Relaxed structures from a DFT study of interstitial H near the interface of pseudomorphic Al0.5Ga0.5N on GaN(0001)

They can include metastable forms and reference structures, such as a clean host or a free molecule. Learned potentials proposed many of the starting structures, and made any amorphous part.

A periodic cell (Al40Ga120HN160, charge -1), relaxed in r2SCAN:
321
Lattice="12.7344 0 0 0 11.0283 0 0 0 25.6158" pbc="T T T"
N 0.002 1.842 0.722
N 3.183 1.84 0.677
N 6.37 1.842 0.724
N 9.549 1.84 0.678
N 1.591 4.597 0.677
N 4.778 4.599 0.723
N 7.958 4.597 0.678
N 11.144 4.599 0.723
N 3.186 7.356 0.723
N 6.367 7.353 0.679
N 9.553 7.355 0.725
N 12.733 7.354 0.677
N 1.594 10.113 0.721
N 4.775 10.111 0.678
N 7.961 10.112 0.724
N 11.14 10.111 0.678
Ga 1.598 0.925 1.346
Ga 4.771 0.918 1.336
Ga 7.965 0.924 1.349
Ga 11.137 0.918 1.336
Ga 0.005 3.682 1.347
Ga 3.179 3.676 1.335
Ga 6.373 3.682 1.349
Ga 9.546 3.676 1.336
Ga 1.587 6.434 1.336
Ga 4.782 6.439 1.349
Ga 7.954 6.432 1.339
Ga 11.148 6.439 1.349
Ga 3.189 9.196 1.347
Ga 6.363 9.189 1.338
Ga 9.556 9.195 1.35
Ga 12.729 9.19 1.334
N 1.594 0.922 3.296
N 4.776 0.919 3.291
N 7.961 0.921 3.299
N 11.139 0.919 3.291
N 0.001 3.681 3.297
N 3.183 3.679 3.29
N 6.37 3.681 3.299
N 9.548 3.678 3.292
N 1.59 6.437 3.292
N 4.779 6.437 3.299
N 7.957 6.434 3.296
N 11.144 6.437 3.299
N 3.186 9.194 3.296
N 6.367 9.19 3.293
N 9.552 9.192 3.301
N 12.732 9.192 3.289
Ga -0.001 1.84 3.929
Ga 3.185 1.841 3.932
Ga 6.368 1.841 3.931
Ga 9.55 1.842 3.935
Ga 1.593 4.599 3.933
Ga 4.776 4.598 3.933
Ga 7.96 4.597 3.941
Ga 11.141 4.598 3.933
Ga -0.001 7.357 3.936
Ga 3.185 7.356 3.932
Ga 6.368 7.354 3.941
Ga 9.55 7.353 3.937
Ga 1.591 10.11 3.93
Ga 4.777 10.11 3.935
Ga 7.959 10.11 3.935
Ga 11.144 10.11 3.935
N 3.187 1.84 5.88
N 6.371 1.843 5.883
N 9.547 1.844 5.885
N 12.732 1.839 5.878
N 1.592 4.602 5.881
N 4.778 4.599 5.884
N 7.96 4.596 5.894
N 11.14 4.599 5.883
N 3.188 7.358 5.884
N 6.368 7.352 5.893
N 9.551 7.351 5.891
N 12.73 7.359 5.886
N 1.592 10.11 5.88
N 4.777 10.107 5.884
N 7.959 10.11 5.889
N 11.142 10.107 5.884
Ga 1.591 0.92 6.519
Ga 4.782 0.918 6.516
Ga 7.959 0.921 6.529
Ga 11.137 0.918 6.516
Ga -0.001 3.679 6.52
Ga 3.185 3.68 6.521
Ga 6.364 3.679 6.535
Ga 9.554 3.679 6.535
Ga 1.592 6.445 6.518
Ga 4.773 6.433 6.535
Ga 7.959 6.433 6.534
Ga 11.144 6.433 6.535
Ga 0.002 9.196 6.533
Ga 3.182 9.196 6.532
Ga 6.367 9.19 6.531
Ga 9.551 9.19 6.531
N 1.591 0.924 8.462
N 4.793 0.912 8.456
N 7.959 0.917 8.482
N 11.126 0.912 8.456
N 0.001 3.679 8.464
N 3.182 3.679 8.462
N 6.362 3.679 8.489
N 9.556 3.679 8.487
N 4.77 6.431 8.49
N 7.959 6.43 8.486
N 11.146 6.431 8.49
N 1.592 6.459 8.457
N 0.003 9.203 8.483
N 3.181 9.202 8.486
N 6.369 9.185 8.482
N 9.549 9.184 8.485
Ga 3.198 1.834 9.091
Ga 6.366 1.837 9.122
Ga 9.552 1.839 9.119
Ga 12.72 1.833 9.094
Ga 1.592 4.617 9.092
Ga 4.758 4.588 9.147
Ga 7.96 4.592 9.128
Ga 11.158 4.588 9.146
Ga 6.365 7.347 9.125
Ga 9.552 7.346 9.128
Ga 0.003 7.364 9.123
Ga 3.18 7.363 9.125
Ga 1.591 10.132 9.145
Ga 4.779 10.113 9.12
Ga 7.958 10.106 9.124
Ga 11.141 10.113 9.119
N 3.262 1.799 11.004
N 12.656 1.798 11.009
N 1.593 4.692 11.005
N 6.38 1.837 11.078
N 9.537 1.84 11.072
N 4.738 4.577 11.099
N 7.961 4.589 11.08
N 11.174 4.577 11.099
N 6.368 7.34 11.078
N 9.55 7.338 11.084
N 3.188 7.381 11.081
N 12.729 7.384 11.075
N 4.793 10.101 11.072
N 7.957 10.101 11.081
N 11.129 10.101 11.072
N 1.589 10.157 11.098
Ga 4.793 0.91 11.704
Ga 7.96 0.919 11.708
Ga 11.121 0.911 11.704
Ga 1.594 1.047 11.738
Ga 0.107 3.622 11.738
Ga 3.074 3.617 11.748
Ga 6.348 3.679 11.708
Ga 9.568 3.677 11.718
Ga 4.761 6.419 11.708
Ga 7.957 6.422 11.72
Ga 11.159 6.42 11.708
Ga 1.59 6.465 11.704
Ga 0.006 9.22 11.719
Ga 3.177 9.222 11.709
Ga 6.366 9.177 11.718
Ga 9.552 9.179 11.707
H 1.593 2.762 12.354
N 1.626 0.893 13.721
N 4.745 0.903 13.683
N 7.991 0.94 13.665
N 11.112 0.904 13.683
N 3.194 3.684 13.748
N 6.406 3.697 13.666
N 9.513 3.66 13.69
N 12.727 3.722 13.721
N 1.561 6.417 13.684
N 7.929 6.418 13.691
N 4.815 6.46 13.666
N 11.167 6.459 13.667
N 3.22 9.204 13.668
N 6.339 9.176 13.689
N 9.581 9.213 13.664
N 12.699 9.168 13.691
Ga 0.011 1.847 14.278
Al 3.179 1.845 14.273
Ga 6.366 1.843 14.274
Al 9.555 1.842 14.263
Al 1.594 4.591 14.273
Ga 4.793 4.607 14.291
Al 7.96 4.595 14.265
Ga 11.127 4.607 14.291
Ga 3.187 7.35 14.273
Al 12.733 7.35 14.263
Al 6.369 7.357 14.265
Ga 9.552 7.359 14.276
Ga 1.593 10.092 14.291
Al 4.774 10.113 14.264
Ga 7.961 10.115 14.275
Al 11.146 10.114 14.263
N 3.155 1.82 16.177
N 9.519 1.822 16.165
N 0.028 1.856 16.25
N 6.399 1.859 16.241
N 1.56 4.582 16.177
N 7.927 4.58 16.166
N 6.337 7.339 16.166
N 12.7 7.333 16.166
N 3.217 7.369 16.242
N 9.58 7.375 16.242
N 4.744 10.092 16.166
N 7.99 10.131 16.24
N 11.11 10.093 16.165
N 4.819 4.622 16.26
N 11.161 4.621 16.259
N 1.622 10.114 16.26
Al 1.597 0.919 16.796
Ga 4.77 0.917 16.805
Al 7.964 0.926 16.798
Ga 11.137 0.918 16.803
Al 0.001 3.683 16.796
Ga 3.182 3.677 16.799
Al 6.375 3.682 16.805
Ga 9.541 3.674 16.809
Ga 1.585 6.432 16.805
Al 4.784 6.44 16.805
Ga 7.952 6.432 16.804
Al 11.145 6.441 16.805
Al 3.19 9.191 16.804
Ga 6.361 9.19 16.803
Al 9.556 9.197 16.799
Ga 12.725 9.184 16.807
N 1.628 0.941 18.698
N 7.995 0.942 18.697
N 0.035 3.7 18.698
N 6.406 3.698 18.703
N 4.813 6.459 18.703
N 11.178 6.459 18.703
N 3.223 9.212 18.702
N 9.586 9.214 18.697
N 4.747 0.902 18.77
N 11.11 0.902 18.769
N 3.154 3.661 18.769
N 9.518 3.659 18.773
N 1.561 6.42 18.771
N 7.928 6.417 18.769
N 6.337 9.175 18.768
N 12.701 9.173 18.772
Ga 0.009 1.845 19.329
Al 3.18 1.839 19.329
Ga 6.377 1.844 19.334
Al 9.547 1.838 19.334
Al 1.589 4.595 19.329
Ga 4.784 4.602 19.331
Al 7.956 4.596 19.335
Ga 11.151 4.602 19.331
Ga 3.192 7.359 19.335
Al 6.365 7.354 19.334
Ga 9.558 7.361 19.334
Al 12.731 7.353 19.335
Ga 1.6 10.116 19.33
Al 4.774 10.109 19.334
Ga 7.968 10.117 19.332
Al 11.139 10.11 19.333
N 3.149 1.82 21.225
N 9.516 1.82 21.228
N 1.557 4.577 21.225
N 7.925 4.578 21.229
N 6.333 7.335 21.228
N 12.7 7.334 21.229
N 4.742 10.091 21.228
N 11.107 10.091 21.227
N 0.032 1.859 21.295
N 6.4 1.859 21.298
N 4.808 4.616 21.297
N 11.174 4.616 21.297
N 3.216 7.373 21.299
N 9.582 7.374 21.298
N 1.624 10.13 21.296
N 7.992 10.131 21.297
Al 1.597 0.924 21.861
Ga 4.767 0.917 21.862
Al 7.964 0.924 21.865
Ga 11.135 0.917 21.862
Al 0.005 3.681 21.862
Ga 3.176 3.674 21.86
Al 6.372 3.682 21.864
Ga 9.543 3.674 21.862
Ga 1.584 6.43 21.862
Al 4.781 6.438 21.864
Ga 7.951 6.431 21.864
Al 11.147 6.438 21.864
Al 3.189 9.196 21.864
Ga 6.36 9.188 21.863
Al 9.556 9.196 21.865
Ga 12.727 9.188 21.862
N 1.629 0.943 23.757
N 4.742 0.902 23.822
N 7.996 0.942 23.76
N 11.109 0.902 23.822
N 0.037 3.7 23.758
N 3.15 3.659 23.821
N 6.404 3.7 23.759
N 9.517 3.659 23.822
N 1.558 6.416 23.822
N 7.926 6.416 23.823
N 4.813 6.457 23.759
N 11.179 6.457 23.759
N 3.221 9.214 23.759
N 6.334 9.173 23.823
N 9.587 9.214 23.76
N 12.7 9.173 23.822
Ga 0.006 1.844 24.387
Al 3.182 1.839 24.395
Ga 6.373 1.844 24.389
Al 9.549 1.839 24.397
Al 1.59 4.596 24.396
Ga 4.781 4.601 24.388
Al 7.957 4.596 24.397
Ga 11.148 4.601 24.388
Ga 3.19 7.358 24.388
Al 6.366 7.353 24.398
Ga 9.556 7.358 24.39
Al 12.732 7.353 24.396
Ga 1.598 10.115 24.387
Al 4.774 10.11 24.397
Ga 7.965 10.115 24.39
Al 11.14 10.11 24.397

A periodic cell (Al40Ga120HN160, charge -1), relaxed in r2SCAN:
321
Lattice="12.7344 0 0 0 11.0283 0 0 0 25.6158" pbc="T T T"
N 3.178 1.837 0.677
N 6.364 1.838 0.724
N 9.544 1.837 0.677
N 12.732 1.839 0.721
N 1.586 4.594 0.676
N 4.773 4.596 0.723
N 7.952 4.594 0.677
N 11.139 4.596 0.722
N 3.181 7.353 0.722
N 6.361 7.352 0.677
N 9.548 7.353 0.722
N 12.728 7.351 0.676
N 1.589 10.11 0.722
N 4.77 10.108 0.678
N 7.956 10.11 0.724
N 11.136 10.108 0.676
Ga 1.593 0.922 1.346
Ga 4.766 0.915 1.337
Ga 7.96 0.921 1.349
Ga 11.133 0.916 1.334
Ga 0.001 3.679 1.346
Ga 3.174 3.673 1.335
Ga 6.368 3.679 1.348
Ga 9.54 3.673 1.335
Ga 1.582 6.43 1.334
Ga 4.777 6.437 1.348
Ga 7.949 6.43 1.336
Ga 11.143 6.437 1.346
Ga 3.185 9.193 1.348
Ga 6.357 9.187 1.339
Ga 9.551 9.193 1.348
Ga 12.725 9.188 1.335
N 1.589 0.92 3.296
N 4.77 0.916 3.293
N 7.955 0.918 3.3
N 11.136 0.918 3.288
N 3.179 3.674 3.29
N 6.364 3.675 3.298
N 9.542 3.674 3.29
N 12.731 3.676 3.296
N 1.586 6.433 3.289
N 4.773 6.435 3.298
N 7.951 6.433 3.291
N 11.139 6.435 3.296
N 3.182 9.191 3.298
N 6.361 9.188 3.295
N 9.547 9.191 3.298
N 12.728 9.191 3.291
Ga 3.18 1.836 3.934
Ga 6.362 1.836 3.934
Ga 9.547 1.836 3.934
Ga 12.729 1.836 3.929
Ga 1.588 4.595 3.931
Ga 4.771 4.596 3.931
Ga 7.954 4.597 3.934
Ga 11.136 4.594 3.928
Ga 3.179 7.352 3.932
Ga 6.363 7.351 3.941
Ga 9.544 7.352 3.932
Ga 12.73 7.354 3.932
Ga 1.588 10.11 3.932
Ga 4.771 10.108 3.94
Ga 7.953 10.107 3.937
Ga 11.137 10.111 3.935
N 3.18 1.833 5.883
N 6.362 1.836 5.888
N 9.545 1.833 5.884
N 12.729 1.835 5.88
N 1.59 4.594 5.88
N 4.774 4.597 5.882
N 7.95 4.598 5.884
N 11.135 4.594 5.878
N 3.181 7.353 5.883
N 6.362 7.35 5.894
N 9.543 7.353 5.883
N 12.73 7.356 5.881
N 1.591 10.113 5.883
N 4.771 10.106 5.893
N 7.954 10.105 5.891
N 11.133 10.113 5.885
Ga 1.585 0.922 6.532
Ga 4.77 0.916 6.53
Ga 7.954 0.915 6.53
Ga 11.139 0.922 6.532
Ga 3.185 3.672 6.515
Ga 6.362 3.675 6.528
Ga 9.54 3.673 6.515
Ga 12.729 3.675 6.518
Ga 1.588 6.434 6.52
Ga 4.767 6.433 6.534
Ga 7.957 6.434 6.535
Ga 11.136 6.434 6.52
Ga 3.176 9.187 6.535
Ga 6.362 9.187 6.534
Ga 9.547 9.187 6.535
Ga 12.729 9.199 6.517
N 1.583 0.928 8.485
N 4.771 0.91 8.482
N 7.952 0.91 8.484
N 11.14 0.928 8.483
N 3.195 3.666 8.455
N 6.361 3.671 8.481
N 9.528 3.666 8.455
N 12.728 3.679 8.461
N 1.585 6.433 8.461
N 4.764 6.433 8.489
N 7.958 6.433 8.487
N 11.138 6.433 8.463
N 3.173 9.185 8.489
N 6.362 9.184 8.485
N 9.549 9.185 8.489
N 12.729 9.213 8.457
Ga 3.182 1.838 9.119
Ga 6.361 1.832 9.123
Ga 9.544 1.839 9.118
Ga 12.728 1.858 9.144
Ga 1.601 4.588 9.09
Ga 4.769 4.591 9.121
Ga 7.954 4.593 9.119
Ga 11.122 4.587 9.093
Ga 3.16 7.342 9.146
Ga 6.362 7.346 9.127
Ga 9.56 7.342 9.146
Ga 12.729 7.372 9.091
Ga 1.583 10.117 9.125
Ga 4.768 10.101 9.125
Ga 7.955 10.1 9.127
Ga 11.14 10.118 9.122
N 1.664 4.552 11.003
N 11.059 4.551 11.008
N 12.73 7.446 11.004
N 3.195 1.826 11.072
N 6.359 1.827 11.081
N 9.532 1.827 11.071
N 12.726 1.882 11.097
N 4.782 4.591 11.077
N 7.94 4.594 11.071
N 3.141 7.331 11.098
N 6.363 7.343 11.079
N 9.576 7.331 11.098
N 1.591 10.135 11.08
N 4.77 10.094 11.078
N 7.952 10.092 11.083
N 11.132 10.138 11.075
Ga 1.579 0.947 11.708
Ga 4.768 0.902 11.717
Ga 7.954 0.905 11.707
Ga 11.143 0.945 11.718
Ga 3.195 3.664 11.704
Ga 6.363 3.673 11.707
Ga 9.524 3.665 11.704
Ga 12.731 3.801 11.737
Ga 1.476 6.371 11.747
Ga 4.751 6.433 11.707
Ga 7.971 6.431 11.717
Ga 11.244 6.375 11.737
Ga 3.164 9.173 11.707
Ga 6.359 9.176 11.719
Ga 9.561 9.173 11.707
Ga 12.726 9.219 11.703
H 12.73 5.516 12.353
N 1.622 0.929 13.667
N 4.741 0.902 13.688
N 7.983 0.939 13.664
N 11.101 0.893 13.69
N 0.028 3.647 13.72
N 3.147 3.657 13.682
N 6.393 3.693 13.664
N 9.514 3.658 13.682
N 1.597 6.438 13.747
N 7.915 6.414 13.689
N 4.809 6.451 13.665
N 11.129 6.476 13.72
N 3.217 9.213 13.665
N 6.331 9.172 13.69
N 9.57 9.213 13.666
N 12.698 9.171 13.683
Al 3.176 1.839 14.263
Ga 6.363 1.84 14.274
Al 9.548 1.84 14.262
Ga 12.73 1.817 14.291
Al 1.581 4.599 14.272
Ga 4.768 4.597 14.273
Al 7.957 4.596 14.262
Ga 11.148 4.601 14.278
Al 6.362 7.349 14.264
Al 12.73 7.345 14.272
Ga 3.195 7.361 14.29
Ga 9.529 7.361 14.291
Ga 1.59 10.103 14.273
Al 4.771 10.111 14.265
Ga 7.955 10.113 14.275
Al 11.135 10.104 14.262
N 3.146 1.818 16.165
N 9.512 1.818 16.164
N 6.392 1.856 16.239
N 1.558 4.574 16.176
N 4.801 4.613 16.24
N 7.921 4.576 16.164
N 11.165 4.61 16.249
N 6.33 7.333 16.166
N 12.697 7.336 16.176
N 1.619 10.123 16.241
N 4.74 10.092 16.165
N 7.982 10.129 16.241
N 11.102 10.087 16.165
N 0.024 1.84 16.259
N 3.221 7.376 16.259
N 9.563 7.375 16.259
Al 1.593 0.916 16.803
Ga 4.763 0.916 16.802
Al 7.958 0.923 16.799
Ga 11.128 0.909 16.807
Al -0.001 3.673 16.795
Ga 3.172 3.671 16.805
Al 6.367 3.68 16.798
Ga 9.539 3.672 16.803
Ga 1.584 6.431 16.798
Al 4.778 6.436 16.805
Ga 7.943 6.428 16.808
Al 11.138 6.437 16.796
Al 3.186 9.194 16.805
Ga 6.355 9.186 16.803
Al 9.547 9.194 16.805
Ga 12.722 9.186 16.804
N 1.625 0.938 18.701
N 7.989 0.94 18.697
N 0.031 3.695 18.697
N 6.398 3.696 18.696
N 4.809 6.452 18.702
N 11.172 6.454 18.698
N 3.215 9.213 18.702
N 9.58 9.213 18.702
N 4.74 0.901 18.767
N 11.103 0.899 18.771
N 3.149 3.656 18.77
N 9.512 3.656 18.769
N 1.557 6.415 18.768
N 7.92 6.413 18.772
N 6.331 9.171 18.768
N 12.698 9.174 18.77
Ga 0.003 1.842 19.329
Al 3.176 1.835 19.333
Ga 6.37 1.843 19.331
Al 9.541 1.836 19.332
Al 1.583 4.593 19.328
Ga 4.779 4.598 19.333
Al 7.95 4.592 19.333
Ga 11.146 4.599 19.328
Al 6.359 7.35 19.335
Al 12.726 7.349 19.328
Ga 3.187 7.356 19.33
Ga 9.553 7.356 19.33
Ga 1.595 10.113 19.334
Al 4.768 10.108 19.333
Ga 7.961 10.115 19.333
Al 11.134 10.107 19.334
N 3.145 1.817 21.227
N 9.51 1.817 21.227
N 1.552 4.574 21.224
N 7.919 4.574 21.227
N 6.327 7.332 21.228
N 12.694 7.331 21.224
N 4.736 10.089 21.227
N 11.103 10.088 21.228
N 0.027 1.856 21.296
N 6.394 1.856 21.296
N 4.803 4.613 21.298
N 11.169 4.613 21.295
N 3.211 7.371 21.296
N 9.577 7.371 21.296
N 1.619 10.127 21.299
N 7.986 10.128 21.297
Al 1.592 0.922 21.863
Ga 4.763 0.914 21.863
Al 7.959 0.922 21.864
Ga 11.13 0.914 21.861
Al 0 3.679 21.861
Ga 3.17 3.671 21.861
Al 6.367 3.678 21.864
Ga 9.538 3.671 21.861
Ga 1.579 6.428 21.86
Al 4.775 6.436 21.863
Ga 7.946 6.428 21.862
Al 11.143 6.436 21.861
Al 3.184 9.193 21.863
Ga 6.354 9.186 21.863
Al 9.55 9.193 21.863
Ga 12.721 9.184 21.862
N 1.624 0.94 23.758
N 4.737 0.899 23.822
N 7.99 0.94 23.759
N 11.104 0.899 23.821
N 0.032 3.697 23.757
N 3.145 3.656 23.821
N 6.399 3.696 23.759
N 9.512 3.656 23.821
N 1.553 6.413 23.82
N 7.92 6.413 23.822
N 4.807 6.454 23.759
N 11.174 6.454 23.757
N 3.216 9.211 23.759
N 6.329 9.17 23.822
N 9.582 9.211 23.759
N 12.696 9.17 23.821
Ga 0.001 1.841 24.387
Al 3.177 1.836 24.396
Ga 6.368 1.841 24.39
Al 9.543 1.836 24.396
Al 1.585 4.594 24.395
Ga 4.776 4.598 24.388
Al 7.952 4.594 24.396
Ga 11.143 4.598 24.387
Ga 3.184 7.355 24.388
Al 6.36 7.351 24.396
Ga 9.552 7.355 24.388
Al 12.727 7.35 24.395
Ga 1.593 10.112 24.387
Al 4.769 10.107 24.397
Ga 7.96 10.112 24.389
Al 11.135 10.107 24.395

A periodic cell (Al40Ga120HN160, charge -1), relaxed in r2SCAN:
321
Lattice="12.7344 0 0 0 11.0283 0 0 0 25.6158" pbc="T T T"
N 3.177 1.837 0.678
N 6.364 1.839 0.725
N 9.543 1.837 0.679
N 12.73 1.839 0.723
N 1.585 4.595 0.676
N 4.772 4.596 0.724
N 7.952 4.594 0.679
N 11.138 4.596 0.724
N 3.18 7.354 0.723
N 6.36 7.352 0.678
N 9.546 7.354 0.724
N 12.727 7.352 0.677
N 1.588 10.111 0.723
N 4.769 10.109 0.678
N 7.955 10.112 0.724
N 11.135 10.109 0.678
Ga 1.591 0.924 1.349
Ga 4.765 0.917 1.337
Ga 11.131 0.917 1.337
Ga 0 3.68 1.347
Ga 3.173 3.674 1.335
Ga 9.539 3.673 1.339
Ga 1.581 6.431 1.335
Ga 4.776 6.437 1.349
Ga 7.948 6.43 1.337
Ga 11.142 6.437 1.349
Ga 3.184 9.194 1.348
Ga 6.357 9.188 1.337
Ga 9.55 9.194 1.349
Ga 12.723 9.188 1.335
Ga 7.959 0.922 1.352
Ga 6.367 3.679 1.351
N 1.588 0.923 3.3
N 4.769 0.919 3.292
N 7.955 0.92 3.304
N 11.134 0.919 3.292
N 3.176 3.676 3.289
N 6.364 3.676 3.302
N 9.542 3.674 3.294
N 12.73 3.678 3.297
N 1.584 6.432 3.289
N 4.773 6.434 3.299
N 7.951 6.431 3.292
N 11.137 6.434 3.299
N 3.181 9.193 3.298
N 6.361 9.191 3.292
N 9.546 9.193 3.3
N 12.726 9.191 3.29
Ga 3.181 1.841 3.937
Ga 6.361 1.837 3.938
Ga 9.546 1.838 3.942
Ga 12.726 1.84 3.933
Ga 1.587 4.595 3.934
Ga 4.769 4.593 3.932
Ga 7.954 4.595 3.939
Ga 11.136 4.593 3.932
Ga 3.178 7.352 3.929
Ga 6.364 7.355 3.936
Ga 9.543 7.354 3.932
Ga 12.729 7.353 3.933
Ga 1.585 10.111 3.93
Ga 4.772 10.111 3.937
Ga 7.952 10.108 3.939
Ga 11.137 10.111 3.937
N 3.183 1.843 5.886
N 6.361 1.835 5.892
N 9.545 1.836 5.894
N 12.724 1.843 5.885
N 1.586 4.594 5.883
N 4.771 4.591 5.883
N 7.954 4.594 5.891
N 11.135 4.591 5.883
N 3.18 7.352 5.879
N 6.366 7.356 5.885
N 9.541 7.356 5.883
N 12.726 7.352 5.881
N 1.586 10.114 5.88
N 4.773 10.112 5.886
N 7.953 10.108 5.893
N 11.135 10.112 5.886
Ga 1.586 0.928 6.519
Ga 4.768 0.917 6.536
Ga 7.953 0.917 6.535
Ga 11.139 0.917 6.536
Ga 3.176 3.68 6.533
Ga 6.361 3.674 6.532
Ga 9.546 3.674 6.532
Ga 12.73 3.68 6.533
Ga 1.586 6.433 6.52
Ga 4.775 6.43 6.516
Ga 7.954 6.434 6.53
Ga 11.13 6.43 6.516
Ga 3.178 9.192 6.521
Ga 6.359 9.192 6.536
Ga 9.547 9.191 6.536
Ga 12.728 9.192 6.521
N 1.586 0.943 8.46
N 4.765 0.915 8.488
N 7.953 0.914 8.489
N 11.141 0.915 8.488
N 3.175 3.687 8.484
N 6.362 3.669 8.485
N 9.544 3.669 8.483
N 12.731 3.687 8.486
N 1.586 6.437 8.46
N 4.786 6.424 8.458
N 7.953 6.43 8.48
N 11.119 6.424 8.458
N 3.176 9.192 8.463
N 6.356 9.192 8.488
N 9.55 9.191 8.49
N 12.73 9.192 8.462
Ga 3.176 1.848 9.123
Ga 6.357 1.83 9.129
Ga 9.549 1.831 9.126
Ga 12.73 1.847 9.126
Ga 1.587 4.618 9.144
Ga 4.771 4.596 9.122
Ga 7.954 4.592 9.122
Ga 11.133 4.596 9.123
Ga 3.19 7.346 9.094
Ga 9.544 7.35 9.123
Ga 12.716 7.347 9.091
Ga 6.362 7.351 9.12
Ga 1.585 10.128 9.095
Ga 4.754 10.102 9.145
Ga 7.952 10.103 9.131
Ga 11.155 10.102 9.145
N 3.251 7.31 11.008
N 12.655 7.312 11.003
N 1.584 10.2 11.01
N 6.357 1.822 11.085
N 9.549 1.825 11.079
N 3.187 1.868 11.076
N 12.719 1.865 11.082
N 1.588 4.644 11.094
N 4.782 4.583 11.078
N 7.955 4.588 11.076
N 11.119 4.582 11.079
N 9.527 7.35 11.079
N 6.379 7.352 11.073
N 4.737 10.091 11.095
N 7.951 10.099 11.087
N 11.174 10.092 11.095
Ga 4.752 0.901 11.718
Ga 7.955 0.908 11.71
Ga 11.15 0.901 11.719
Ga 1.587 0.95 11.694
Ga 0.005 3.706 11.709
Ga 3.167 3.704 11.719
Ga 6.363 3.663 11.708
Ga 9.543 3.661 11.718
Ga 4.789 6.425 11.694
Ga 7.951 6.43 11.719
Ga 11.12 6.425 11.694
Ga 3.071 9.132 11.743
Ga 6.339 9.189 11.718
Ga 9.567 9.191 11.708
Ga 1.583 6.561 11.752
Ga 0.101 9.129 11.752
H 1.586 8.273 12.369
N 1.618 0.936 13.66
N 4.746 0.906 13.692
N 7.985 0.939 13.668
N 11.098 0.907 13.692
N 0.023 3.687 13.67
N 3.151 3.651 13.693
N 6.395 3.697 13.665
N 9.512 3.661 13.689
N 1.554 6.37 13.749
N 7.922 6.416 13.69
N 4.8 6.453 13.659
N 11.17 6.453 13.659
N 3.248 9.231 13.722
N 6.337 9.173 13.692
N 9.57 9.21 13.668
N 12.657 9.194 13.749
Al 3.18 1.832 14.263
Ga 6.363 1.843 14.277
Al 9.544 1.843 14.266
Ga 12.729 1.832 14.274
Al 1.587 4.575 14.282
Ga 4.767 4.6 14.274
Al 7.954 4.598 14.264
Ga 11.142 4.599 14.275
Al 0.002 7.357 14.274
Ga 3.168 7.359 14.279
Al 6.358 7.354 14.264
Ga 9.551 7.355 14.275
Ga 1.586 10.099 14.279
Al 4.788 10.12 14.282
Ga 7.954 10.108 14.276
Al 11.12 10.12 14.281
N 3.147 1.816 16.166
N 9.51 1.823 16.166
N 0.022 1.852 16.242
N 6.393 1.859 16.242
N 1.554 4.56 16.184
N 4.8 4.612 16.241
N 7.92 4.578 16.165
N 11.166 4.612 16.242
N 6.329 7.334 16.166
N 12.692 7.331 16.178
N 9.574 7.371 16.242
N 4.75 10.098 16.183
N 7.983 10.128 16.243
N 11.091 10.098 16.183
N 3.21 7.368 16.251
N 1.616 10.129 16.251
Al 1.59 0.92 16.802
Ga 4.765 0.918 16.809
Al 7.957 0.923 16.801
Ga 11.126 0.918 16.809
Ga 3.173 3.667 16.808
Al 6.366 3.681 16.8
Ga 9.537 3.674 16.803
Al 12.731 3.674 16.805
Ga 1.579 6.424 16.798
Al 4.773 6.436 16.801
Ga 7.945 6.431 16.802
Al 11.141 6.436 16.803
Al 3.185 9.195 16.796
Ga 6.357 9.186 16.81
Al 9.546 9.194 16.806
Ga 12.717 9.189 16.799
N 1.621 0.942 18.701
N 7.988 0.94 18.699
N 0.026 3.695 18.702
N 6.397 3.697 18.698
N 4.807 6.453 18.7
N 11.169 6.453 18.701
N 3.214 9.212 18.698
N 9.578 9.21 18.703
N 4.739 0.903 18.773
N 11.104 0.903 18.773
N 3.149 3.657 18.772
N 9.512 3.658 18.768
N 1.554 6.414 18.768
N 7.921 6.415 18.768
N 6.332 9.171 18.773
N 12.695 9.173 18.769
Ga 0.002 1.842 19.335
Al 3.174 1.836 19.335
Ga 6.37 1.844 19.334
Al 9.54 1.837 19.334
Al 1.582 4.593 19.331
Ga 4.778 4.6 19.334
Al 7.949 4.594 19.332
Ga 11.143 4.6 19.334
Al 6.358 7.349 19.334
Ga 3.185 7.357 19.328
Ga 9.552 7.356 19.335
Al 12.725 7.351 19.329
Ga 1.593 10.113 19.329
Al 4.766 10.107 19.332
Ga 7.96 10.114 19.336
Al 11.132 10.107 19.332
N 3.143 1.818 21.229
N 9.509 1.819 21.228
N 1.551 4.574 21.226
N 7.918 4.575 21.227
N 6.327 7.332 21.228
N 12.693 7.332 21.225
N 4.735 10.089 21.227
N 11.101 10.089 21.227
N 0.026 1.856 21.299
N 6.394 1.858 21.298
N 4.802 4.614 21.298
N 11.168 4.614 21.299
N 3.21 7.371 21.296
N 9.576 7.371 21.299
N 1.618 10.128 21.296
N 7.985 10.129 21.3
Al 1.591 0.921 21.864
Ga 4.762 0.914 21.863
Al 7.958 0.923 21.866
Ga 11.128 0.914 21.863
Al -0.001 3.679 21.864
Ga 3.169 3.672 21.862
Al 6.366 3.68 21.866
Ga 9.536 3.672 21.864
Ga 1.578 6.429 21.86
Al 4.774 6.437 21.864
Ga 7.945 6.428 21.864
Al 11.142 6.437 21.864
Al 3.182 9.193 21.862
Ga 6.353 9.186 21.863
Al 9.55 9.194 21.865
Ga 12.72 9.186 21.861
N 1.622 0.94 23.759
N 4.736 0.9 23.823
N 7.99 0.941 23.761
N 11.102 0.9 23.823
N 0.03 3.698 23.759
N 3.144 3.657 23.822
N 6.398 3.698 23.76
N 9.511 3.657 23.823
N 1.552 6.414 23.821
N 7.919 6.413 23.823
N 4.806 6.455 23.759
N 11.173 6.455 23.759
N 3.214 9.212 23.758
N 6.327 9.171 23.823
N 9.581 9.212 23.76
N 12.694 9.171 23.821
Ga -0.001 1.841 24.389
Al 3.175 1.837 24.397
Ga 6.367 1.841 24.391
Al 9.542 1.837 24.398
Al 1.584 4.594 24.396
Ga 4.775 4.599 24.389
Al 7.951 4.594 24.399
Ga 11.142 4.599 24.389
Ga 3.183 7.356 24.388
Al 6.359 7.351 24.398
Ga 9.55 7.356 24.39
Al 12.726 7.351 24.396
Ga 1.591 10.113 24.389
Al 4.767 10.108 24.397
Ga 7.959 10.113 24.39
Al 11.134 10.108 24.397
